Relaxed structures from a DFT study of these cases:
- bulk tetragonal (P4mm) PbTiO3; stress-free
- bulk cubic perovskite SrRuO3; stress-free
- a shorted capacitor of tetragonal (P4mm) PbTiO3 (001) between SrO-ended SrRuO3(001) electrodes; 17 cation planes thick, ending in TiO2, cubic perovskite SrRuO3 strained to fit the film, abrupt single-domain model

They can include metastable forms, forms that only their symmetry keeps from distorting, and reference structures, such as a clean host or a free molecule. Many lattices were held, and may come from another functional. Learned potentials proposed many of the starting structures, and made any amorphous part.

A periodic stack of film and electrode (36 O, 8 Pb, 3 Ru, 1 Sn, 4 Sr and 8 Ti atoms), relaxed in r2SCAN+rVV10 with its third lattice vector free:
60
Lattice="3.8785 0 0 0 3.8785 0 0 0 48.2266" pbc="T T T"
O 1.939 0 1.807
O 0 1.939 1.807
Ti 1.939 1.939 1.94
O 1.939 1.939 3.821
Pb 0 0 3.967
O 1.939 0 5.797
O 0 1.939 5.797
Ti 1.939 1.939 5.931
O 1.939 1.939 7.811
Pb 0 0 7.957
O 1.939 0 9.786
O 0 1.939 9.786
Ti 1.939 1.939 9.921
O 1.939 1.939 11.801
Pb 0 0 11.947
O 1.939 0 13.775
O 0 1.939 13.775
Ti 1.939 1.939 13.908
O 1.939 1.939 15.789
Pb 0 0 15.935
O 1.939 0 17.764
O 0 1.939 17.764
Ti 1.939 1.939 17.898
O 1.939 1.939 19.778
Pb 0 0 19.924
O 1.939 0 21.753
O 0 1.939 21.753
Ti 1.939 1.939 21.888
O 1.939 1.939 23.768
Pb 0 0 23.913
O 1.939 0 25.74
O 0 1.939 25.74
Ti 1.939 1.939 25.874
O 1.939 1.939 27.752
Pb 0 0 27.904
O 1.939 0 29.778
O 0 1.939 29.778
Sn 1.939 1.939 29.968
O 1.939 1.939 31.989
Sr 0 0 32.245
O 1.939 0 34.019
O 0 1.939 34.019
Ru 1.939 1.939 34.09
Sr 0 0 36.146
O 1.939 1.939 36.077
O 1.939 0 38.083
O 0 1.939 38.083
Ru 1.939 1.939 38.118
O 1.939 1.939 40.097
Sr 0 0 40.157
O 1.939 0 42.101
O 0 1.939 42.101
Ru 1.939 1.939 42.172
O 1.939 1.939 44.113
Sr 0 0 44.247
O 1.939 0 46.031
O 0 1.939 46.031
Ti 1.939 1.939 46.179
O 1.939 1.939 48.058
Pb 0 0 48.204

A periodic stack of film and electrode (36 O, 8 Pb, 3 Ru, 1 Sn, 4 Sr and 8 Ti atoms), relaxed in r2SCAN+rVV10 with its third lattice vector free:
60
Lattice="3.8785 0 0 0 3.8785 0 0 0 48.672" pbc="T T T"
Pb 0 0 0.042
O 1.939 0 1.747
O 0 1.939 1.747
Ti 1.939 1.939 1.931
O 1.939 1.939 3.778
Pb 0 0 4.034
O 1.939 0 5.77
O 0 1.939 5.77
Ti 1.939 1.939 5.973
O 1.939 1.939 7.813
Pb 0 0 8.061
O 1.939 0 9.806
O 0 1.939 9.806
Ti 1.939 1.939 10.012
O 1.939 1.939 11.85
Pb 0 0 12.096
O 1.939 0 13.84
O 0 1.939 13.84
Ti 1.939 1.939 14.046
O 1.939 1.939 15.885
Pb 0 0 16.133
O 1.939 0 17.88
O 0 1.939 17.88
Ti 1.939 1.939 18.088
O 1.939 1.939 19.926
Pb 0 0 20.172
O 1.939 0 21.917
O 0 1.939 21.917
Ti 1.939 1.939 22.124
O 1.939 1.939 23.963
Pb 0 0 24.212
O 1.939 0 25.961
O 0 1.939 25.961
Ti 1.939 1.939 26.165
O 1.939 1.939 28.006
Pb 0 0 28.253
O 1.939 0 30.027
O 0 1.939 30.027
Ti 1.939 1.939 30.192
O 1.939 1.939 32.004
Sr 0 0 32.249
O 1.939 0 33.989
O 0 1.939 33.989
Ru 1.939 1.939 34.084
Sr 0 0 36.147
O 1.939 1.939 36.059
O 1.939 0 38.067
O 0 1.939 38.067
Ru 1.939 1.939 38.11
O 1.939 1.939 40.079
Sr 0 0 40.161
O 1.939 0 42.083
O 0 1.939 42.083
Ru 1.939 1.939 42.17
O 1.939 1.939 44.09
Sr 0 0 44.294
O 1.939 0 46.049
O 0 1.939 46.049
Sn 1.939 1.939 46.427
O 1.939 1.939 48.452
